Relaxed structures from a DFT study of Te on As's site at the As core of the 90° Shockley partial in GaAs (F-43m)

They can include metastable forms and reference structures, such as a clean host or a free molecule. Learned potentials proposed many of the starting structures, and made any amorphous part.

The defect in the dipole's cell (As287Ga288Te, charge +1), relaxed in r2SCAN:
576
Lattice="19.6274 -19.6999 0.0151 21.968 19.6999 -0.0305 0 0 16.0337" pbc="T T T"
Ga 22.731 -15.997 0.008
As 22.629 -13.541 0.006
Ga 18.021 -12.7 0.008
As 10.984 -10.238 0.018
As 17.978 -10.242 0.006
Ga 20.299 -9.431 0.004
As 20.327 -6.973 0.005
As 27.199 -6.998 0
Ga 22.643 -6.154 0.002
Ga 29.502 -6.216 0.019
Ga 8.595 -6.112 0.016
As 29.556 -3.755 0.013
As 36.226 -3.794 -0.011
As 8.504 -3.658 0.016
As 22.761 -3.693 0
Ga 3.81 -2.864 0.013
Ga 18.192 -2.866 0
As 18.534 -0.423 0
Ga 1.109 0.416 0.019
As 21.138 2.872 -0.003
As 14.36 2.998 -0.01
Ga 16.64 3.749 0
Ga 23.464 3.712 -0.007
As 16.71 6.184 0.005
As 23.577 6.166 -0.003
As 30.597 6.151 0.017
Ga 19.001 6.992 -0.002
Ga 25.901 6.985 -0.004
As 12.134 9.405 -0.013
As 19.021 9.438 0.003
As 25.944 9.443 -0.003
Ga 14.429 10.197 0.026
Ga 21.317 10.266 -0.006
Ga 28.267 10.269 0.009
As 21.279 12.721 -0.01
As 28.246 12.73 -0.006
Ga 16.686 13.461 -0.008
Ga 23.581 13.546 -0.013
As 23.473 16 -0.023
Ga 18.851 16.796 -0.02
As 3.448 -0.415 0.076
Ga 7.91 0.396 0.057
As 14.403 12.638 0.068
Ga 31.87 -3.049 0.21
Ga 13.889 0.616 0.268
As 32.433 -0.656 0.71
Ga 11.645 0.606 1.302
As 34.719 -0.615 1.748
Ga 12.181 -6.045 1.942
As 12.242 -3.566 1.851
As 28.718 -0.509 1.949
Ga 24.322 0.425 1.933
As 10.971 2.927 1.894
Ga 8.707 7.003 1.944
As 16.996 -16.812 2.008
Ga 19.303 -15.981 2.013
As 19.179 -13.53 2.01
As 26.049 -13.51 1.987
Ga 14.517 -12.703 2.013
Ga 21.486 -12.715 2.008
As 21.443 -10.261 2.006
As 28.307 -10.265 1.988
As 14.482 -10.234 2.007
Ga 30.615 -9.519 2.001
Ga 9.817 -9.381 2.028
Ga 16.82 -9.417 2.013
Ga 23.744 -9.44 2.006
As 30.604 -7.089 2.009
As 16.847 -6.954 2.018
As 23.764 -6.989 2.005
As 9.83 -6.893 2.015
Ga 26.067 -6.192 2.001
Ga 19.184 -6.147 2.011
As 5.024 -3.668 2.026
As 19.307 -3.688 2.016
As 26.145 -3.735 1.999
Ga 28.445 -2.972 2.013
Ga 35.106 -3.04 2.011
Ga 21.642 -2.858 2.001
Ga 14.686 -2.807 1.978
As 21.97 -0.409 1.984
Ga 17.5 0.411 2.031
Ga 39.28 0.434 1.97
As 4.242 2.87 1.998
As 17.715 2.868 2.004
As 24.631 2.873 1.988
Ga 6.497 3.749 1.959
Ga 20.015 3.7 2.003
Ga 26.992 3.686 1.998
Ga 34.439 3.705 1.987
Ga 13.213 3.816 1.968
As 27.078 6.148 2
As 34.131 6.144 1.991
As 13.271 6.234 2.001
As 20.125 6.155 2.003
Ga 15.574 6.98 2.01
Ga 22.429 6.991 2.002
Ga 29.418 6.955 2.042
As 15.581 9.416 2.025
As 22.469 9.448 2.001
As 29.462 9.438 2.014
Ga 17.868 10.239 2.008
Ga 24.781 10.276 2.001
As 17.83 12.688 2.007
As 24.759 12.735 1.995
Ga 20.115 13.523 1.996
Ga 27.077 13.574 2
As 20.005 15.977 1.984
Ga 22.285 16.816 1.98
As 21.962 19.274 1.984
Ga 32.89 -6.317 2.116
Ga 7.346 -2.791 2.063
As 15.211 -0.399 2.059
Ga 4.65 0.422 2.064
Te 31.744 2.756 2.13
As 32.855 -3.882 2.241
As 7.032 -0.339 2.202
Ga 30.981 0.165 2.483
As 11.756 -0.362 3.631
Ga 11.194 -2.749 3.912
As 38.083 -0.429 3.913
Ga 27.625 0.387 3.927
Ga 35.706 0.41 3.879
Ga 9.861 3.796 3.923
As 9.848 6.227 3.941
As 20.447 -16.823 4.017
Ga 22.74 -15.996 4.02
As 15.692 -13.533 4.016
As 22.624 -13.546 4.013
Ga 18.018 -12.71 4.014
Ga 24.915 -12.727 4.007
As 10.983 -10.254 4.026
As 17.979 -10.253 4.013
As 24.866 -10.281 4.008
Ga 27.161 -9.489 3.998
Ga 13.311 -9.378 4.007
Ga 20.299 -9.439 4.011
As 27.154 -7.055 4.006
As 20.329 -6.983 4.01
As 13.326 -6.893 3.982
Ga 29.463 -6.351 4.013
Ga 22.641 -6.158 4.008
Ga 15.685 -6.105 4.02
Ga 8.673 -5.997 4.026
As 29.448 -3.934 4.005
As 36.237 -3.769 4.033
As 22.754 -3.701 4.004
As 15.779 -3.64 4.029
As 8.7 -3.492 4.03
Ga 3.784 -2.876 4.018
Ga 25.065 -2.884 4.003
Ga 18.161 -2.847 4.017
As 3.445 -0.422 4.017
As 25.329 -0.427 3.979
Ga 1.131 0.422 3.994
Ga 14.055 0.395 4.046
Ga 20.869 0.422 4.023
As 28.106 2.822 4.038
As 14.286 2.867 3.955
As 21.151 2.873 4.003
As 35.463 2.861 4.024
As 7.577 2.995 3.988
Ga 16.579 3.682 4.001
Ga 23.477 3.708 3.997
Ga 37.801 3.712 3.989
As 16.68 6.136 4.012
As 23.59 6.168 4.001
Ga 12.138 7.01 4.003
Ga 18.977 6.961 4.006
Ga 25.915 6.997 4.006
Ga 32.947 6.958 4.025
As 12.129 9.438 4.01
As 19.009 9.414 4.007
As 25.966 9.463 4.001
Ga 14.438 10.186 4.038
Ga 21.304 10.252 4.005
Ga 28.296 10.309 4.01
As 21.27 12.707 4
As 28.305 12.79 3.998
Ga 16.687 13.477 4.02
Ga 23.57 13.534 3.996
As 23.455 15.988 3.986
Ga 18.853 16.815 3.98
As 18.523 -0.405 4.075
As 30.59 6.116 4.08
As 14.423 12.616 4.08
Ga 31.665 -3.09 4.253
Ga 8.072 0.606 4.288
Ga 30.467 3.651 4.291
As 31.142 -0.686 4.823
Ga 10.31 0.596 5.326
As 28.833 -0.639 5.781
As 34.776 -0.477 5.925
Ga 39.257 0.42 5.93
As 10.942 2.919 5.905
As 16.981 -16.823 6.026
Ga 19.292 -15.993 6.023
As 19.17 -13.539 6.022
As 26.048 -13.508 6.025
Ga 14.524 -12.69 6.019
Ga 21.479 -12.723 6.02
As 21.435 -10.268 6.018
As 28.31 -10.267 6.002
As 14.49 -10.227 6.006
Ga 30.61 -9.493 6.031
Ga 9.817 -9.383 6.031
Ga 16.825 -9.418 6.014
Ga 23.736 -9.449 6.01
As 30.603 -7.062 6.04
As 16.857 -6.961 6.01
As 23.753 -6.999 6.014
As 9.829 -6.896 6.028
Ga 19.19 -6.151 6.013
Ga 26.056 -6.215 6.012
Ga 12.177 -6.047 6.007
As 26.116 -3.767 6.014
As 4.999 -3.697 6.014
As 19.315 -3.696 6.009
As 12.23 -3.562 6.005
Ga 28.412 -3.046 5.993
Ga 21.648 -2.866 6.011
Ga 35.08 -2.948 6.018
Ga 7.307 -2.81 6.013
As 21.979 -0.418 6.02
Ga 24.292 0.437 6.005
As 4.238 2.875 6.013
As 17.694 2.864 6.011
As 24.602 2.883 6.014
Ga 13.232 3.708 5.969
Ga 20.008 3.689 6.005
Ga 26.946 3.708 6.022
Ga 34.241 3.713 6.043
Ga 6.504 3.752 6.018
As 20.119 6.148 6.009
As 13.257 6.158 5.99
As 27.07 6.166 6.016
As 34.163 6.167 6.018
Ga 8.712 6.994 5.963
Ga 15.554 6.954 6.017
Ga 22.427 6.98 6.005
As 15.574 9.396 6.039
As 22.466 9.437 6.006
As 29.454 9.463 6.024
Ga 17.866 10.219 6.012
Ga 24.778 10.262 6.005
As 17.838 12.666 6.011
As 24.749 12.719 5.999
Ga 20.115 13.529 6.002
Ga 27.064 13.551 5.996
As 20.005 15.988 5.99
Ga 22.288 16.826 5.989
As 21.978 19.286 5.964
Ga 32.9 -6.309 6.096
Ga 14.642 -2.779 6.056
As 6.751 -0.402 6.094
Ga 4.472 0.413 6.054
Ga 17.323 0.419 6.071
Ga 29.408 6.992 6.059
As 32.873 -3.873 6.182
As 14.931 -0.331 6.197
As 31.913 2.829 6.185
Ga 32.557 0.443 6.473
As 10.2 -0.389 7.636
Ga 10.816 -2.773 7.912
As 25.496 -0.424 7.942
Ga 27.88 0.418 7.91
Ga 35.931 0.391 7.884
Ga 9.876 3.766 7.925
As 20.441 -16.825 8.029
Ga 22.733 -15.997 8.027
As 15.687 -13.527 8.027
As 22.629 -13.541 8.024
Ga 18.012 -12.706 8.027
Ga 24.912 -12.683 8.016
As 10.982 -10.243 8.038
As 17.974 -10.247 8.024
As 24.881 -10.24 8.016
Ga 13.318 -9.408 8.014
Ga 20.295 -9.434 8.022
Ga 27.185 -9.445 8.006
As 20.325 -6.976 8.023
As 27.201 -6.996 8.017
As 13.356 -6.938 7.989
Ga 22.642 -6.155 8.02
Ga 29.504 -6.212 8.037
Ga 8.595 -6.111 8.033
Ga 15.706 -6.136 8.017
As 29.559 -3.752 8.032
As 36.227 -3.795 8.006
As 8.504 -3.657 8.033
As 15.832 -3.682 8.012
As 22.76 -3.694 8.019
Ga 3.81 -2.864 8.03
Ga 18.19 -2.867 8.018
Ga 25.077 -2.869 8.013
As 18.531 -0.424 8.018
As 38.225 -0.435 7.965
Ga 1.108 0.416 8.039
Ga 20.847 0.423 8.003
As 35.447 2.829 8.017
As 7.633 2.876 7.998
As 21.133 2.872 8.015
As 28.175 2.857 7.987
As 14.36 2.998 8.006
Ga 16.64 3.749 8.016
Ga 23.458 3.713 8.015
Ga 37.764 3.717 8.003
As 30.598 6.115 8.049
As 9.843 6.199 7.961
As 16.71 6.183 8.022
As 23.576 6.166 8.015
Ga 12.14 6.972 7.992
Ga 19 6.992 8.015
Ga 25.902 6.985 8.021
Ga 32.936 6.972 8.021
As 12.134 9.404 8.004
As 19.021 9.438 8.02
As 25.943 9.443 8.015
Ga 14.43 10.195 8.044
Ga 21.316 10.267 8.011
Ga 28.266 10.272 8.028
As 21.279 12.721 8.007
As 28.245 12.732 8.01
Ga 16.686 13.461 8.008
Ga 23.581 13.546 8.004
As 23.472 16.001 7.995
Ga 18.849 16.799 7.997
As 3.447 -0.415 8.094
Ga 7.91 0.396 8.074
Ga 30.57 3.632 8.123
As 14.406 12.635 8.088
Ga 31.867 -3.026 8.233
Ga 13.888 0.616 8.285
As 32.427 -0.633 8.745
Ga 11.645 0.606 9.319
As 34.721 -0.616 9.76
As 12.242 -3.565 9.867
As 10.972 2.927 9.911
As 16.986 -16.813 10.025
Ga 19.295 -15.982 10.03
As 19.177 -13.531 10.027
As 26.05 -13.51 10.004
Ga 14.479 -12.735 10.031
Ga 21.484 -12.715 10.025
As 14.47 -10.256 10.024
As 21.443 -10.26 10.023
As 28.308 -10.264 10.005
Ga 30.616 -9.517 10.018
Ga 9.815 -9.377 10.044
Ga 16.808 -9.429 10.03
Ga 23.745 -9.436 10.023
As 30.606 -7.089 10.025
As 16.843 -6.962 10.035
As 23.769 -6.984 10.022
As 9.829 -6.89 10.032
Ga 19.18 -6.152 10.028
Ga 26.073 -6.181 10.018
Ga 12.181 -6.044 9.958
As 5.024 -3.666 10.042
As 19.305 -3.692 10.034
As 26.163 -3.722 10.016
Ga 35.104 -3.037 10.026
Ga 21.64 -2.859 10.02
Ga 28.465 -2.94 10.03
Ga 14.685 -2.807 9.995
As 28.786 -0.479 9.967
As 21.967 -0.41 10.002
Ga 17.498 0.411 10.048
Ga 24.317 0.427 9.952
Ga 39.272 0.433 9.988
As 4.245 2.87 10.014
As 17.713 2.868 10.021
As 24.628 2.875 10.004
Ga 34.158 3.585 10.021
Ga 20.011 3.701 10.021
Ga 26.994 3.678 10.015
Ga 6.499 3.75 9.976
Ga 13.213 3.815 9.985
As 27.083 6.145 10.016
As 34.104 6.082 10.009
As 13.271 6.234 10.018
As 20.124 6.156 10.02
Ga 8.708 7.004 9.961
Ga 15.574 6.979 10.027
Ga 22.428 6.992 10.019
As 15.582 9.415 10.043
As 22.468 9.449 10.018
As 29.46 9.442 10.029
Ga 17.868 10.239 10.025
Ga 24.781 10.278 10.017
As 17.83 12.688 10.025
As 24.758 12.737 10.012
Ga 20.114 13.524 10.013
Ga 27.076 13.576 10.016
As 20.003 15.978 10.001
Ga 22.283 16.817 9.997
As 21.956 19.274 10.002
Ga 32.889 -6.312 10.132
Ga 7.346 -2.79 10.079
As 15.21 -0.399 10.076
Ga 4.65 0.422 10.081
Ga 29.427 6.959 10.055
As 7.032 -0.339 10.218
As 31.709 2.771 10.151
As 32.854 -3.878 10.256
Ga 31.027 0.398 10.466
As 11.756 -0.361 11.648
Ga 11.194 -2.748 11.928
As 38.072 -0.428 11.931
Ga 27.636 0.405 11.916
Ga 35.691 0.416 11.898
Ga 9.862 3.796 11.94
As 20.45 -16.823 12.029
Ga 22.742 -15.995 12.035
As 15.684 -13.538 12.027
As 22.625 -13.545 12.029
Ga 18.011 -12.714 12.029
Ga 24.916 -12.725 12.023
As 10.983 -10.251 12.039
As 17.977 -10.256 12.028
As 24.868 -10.279 12.024
Ga 27.163 -9.485 12.014
Ga 13.309 -9.379 12.019
Ga 20.297 -9.44 12.027
As 27.158 -7.05 12.022
As 20.329 -6.983 12.026
As 13.326 -6.893 11.998
Ga 29.466 -6.344 12.028
Ga 22.642 -6.156 12.024
Ga 15.684 -6.105 12.036
Ga 8.673 -5.994 12.042
As 29.458 -3.926 12.017
As 36.234 -3.767 12.05
As 22.758 -3.7 12.02
As 15.779 -3.64 12.046
As 8.701 -3.49 12.047
Ga 3.784 -2.876 12.035
Ga 25.07 -2.879 12.015
Ga 18.16 -2.848 12.034
As 3.444 -0.422 12.033
As 25.341 -0.424 11.99
Ga 1.129 0.421 12.01
Ga 20.867 0.422 12.039
As 28.14 2.83 12.037
As 14.285 2.868 11.973
As 21.148 2.873 12.019
As 35.421 2.862 12.005
As 7.578 2.995 12.005
Ga 16.578 3.682 12.019
Ga 23.473 3.708 12.009
Ga 37.763 3.706 11.99
As 16.68 6.136 12.029
As 9.849 6.228 11.958
As 23.59 6.169 12.016
Ga 12.138 7.01 12.02
Ga 18.977 6.962 12.023
Ga 25.916 6.997 12.014
Ga 32.939 6.96 12.015
As 12.13 9.438 12.026
As 19.009 9.414 12.024
As 25.966 9.465 12.016
Ga 21.304 10.253 12.022
Ga 28.294 10.315 12.021
As 21.269 12.708 12.017
As 28.304 12.795 12.014
Ga 16.686 13.48 12.037
Ga 23.57 13.535 12.013
As 23.454 15.988 12.003
Ga 18.85 16.818 11.998
As 18.522 -0.405 12.092
Ga 14.054 0.395 12.063
Ga 30.553 3.626 12.121
As 30.594 6.11 12.083
Ga 14.438 10.187 12.054
As 14.423 12.617 12.094
Ga 31.667 -3.055 12.257
Ga 8.072 0.606 12.305
As 31.148 -0.647 12.782
Ga 10.31 0.596 13.343
As 28.846 -0.633 13.77
Ga 39.255 0.419 13.942
As 10.942 2.919 13.922
As 16.983 -16.822 14.017
Ga 19.293 -15.992 14.03
As 19.171 -13.538 14.035
As 26.048 -13.508 14.041
Ga 14.526 -12.688 14.03
Ga 21.48 -12.722 14.035
As 21.436 -10.267 14.033
As 28.31 -10.266 14.018
As 14.491 -10.225 14.019
Ga 30.61 -9.493 14.046
Ga 9.818 -9.38 14.041
Ga 16.826 -9.417 14.03
Ga 23.738 -9.447 14.026
As 16.858 -6.96 14.025
As 23.755 -6.997 14.029
As 9.829 -6.894 14.043
Ga 26.059 -6.211 14.028
Ga 19.191 -6.15 14.029
Ga 12.178 -6.046 14.022
As 26.123 -3.762 14.027
As 4.999 -3.697 14.031
As 19.316 -3.695 14.025
As 12.23 -3.561 14.021
Ga 28.421 -3.04 14.002
Ga 21.65 -2.864 14.025
Ga 35.077 -2.947 14.037
Ga 7.307 -2.81 14.03
As 34.771 -0.476 13.95
As 21.983 -0.417 14.034
Ga 24.297 0.437 14.012
As 4.238 2.875 14.028
As 17.694 2.864 14.029
As 24.605 2.884 14.021
Ga 13.232 3.708 13.987
Ga 20.008 3.689 14.021
Ga 26.949 3.709 13.999
Ga 34.243 3.715 14.035
Ga 6.504 3.752 14.034
As 20.12 6.148 14.026
As 13.257 6.158 14.008
As 27.07 6.168 14.026
As 34.166 6.17 14.015
Ga 8.712 6.995 13.979
Ga 15.553 6.954 14.034
Ga 22.428 6.98 14.02
Ga 29.406 7.002 14.045
As 22.466 9.437 14.023
As 29.453 9.469 14.033
Ga 17.866 10.22 14.029
Ga 24.778 10.262 14.02
As 17.837 12.667 14.028
As 24.749 12.719 14.015
Ga 20.115 13.529 14.019
Ga 27.064 13.551 14.013
As 20.005 15.987 14.005
Ga 22.288 16.826 14.006
As 21.977 19.286 13.98
As 30.602 -7.061 14.055
Ga 32.898 -6.304 14.108
Ga 14.642 -2.778 14.072
As 6.751 -0.402 14.11
Ga 4.472 0.413 14.07
Ga 17.324 0.42 14.088
As 31.916 2.828 14.126
As 15.574 9.397 14.055
As 32.868 -3.868 14.184
As 14.932 -0.33 14.214
Ga 32.538 0.44 14.465
As 10.2 -0.389 15.653
Ga 10.816 -2.774 15.929
Ga 27.892 0.405 15.889
Ga 35.938 0.376 15.906
Ga 30.493 3.696 15.941
Ga 9.875 3.766 15.941
As 20.439 -16.825 16.041
As 15.697 -13.519 16.038
Ga 24.912 -12.684 16.032
As 24.88 -10.24 16.032
Ga 13.322 -9.404 16.026
Ga 27.184 -9.447 16.022
As 13.358 -6.935 16.005
Ga 15.709 -6.134 16.032
As 15.833 -3.68 16.028
Ga 25.078 -2.869 16.024
As 25.5 -0.422 15.953
As 38.233 -0.437 15.983
Ga 20.851 0.423 16.017
As 35.498 2.831 15.988
As 7.632 2.876 16.015
As 28.148 2.855 15.987
Ga 37.808 3.726 16.002
As 9.843 6.199 15.978
Ga 12.139 6.973 16.009
Ga 32.952 6.98 16.009
